Relaxed surfaces of Th4C2O (C2/m)

Miller indices refer to the conventional cell with roughly a = 13.8 Å, b = 3.7 Å, c = 6.4 Å, beta = 117.4°. A slab's termination, or an adsorbate's site, needn't be the most stable one. Unless it was free, the lattice is the bulk crystal's, which may come from another functional.

A (201) slab (6 C, 3 O and 12 Th atoms), relaxed in r2SCAN:
21
Lattice="3.667 0 0 1.8335 11.3795 0 0 0 25.7234" pbc="T T F"
Th 1.834 5.509 7.951
C 3.667 3.888 8.533
Th 1.834 2.233 9.114
Th 3.667 8.064 9.698
C 1.834 6.397 10.183
O 1.834 0.817 10.831
Th 3.667 4.763 11.009
Th 1.834 10.748 11.332
C 3.667 9.075 12.104
Th 1.834 7.34 12.744
O 1.834 4.738 12.862
Th 1.834 2.137 12.979
C 3.667 0.402 13.619
Th 3.667 10.108 14.391
Th 3.667 4.714 14.714
O 1.834 8.66 14.893
C 1.834 3.08 15.54
Th 3.667 1.413 16.026
Th 1.834 7.244 16.609
C 3.667 5.588 17.19
Th 1.834 3.968 17.772
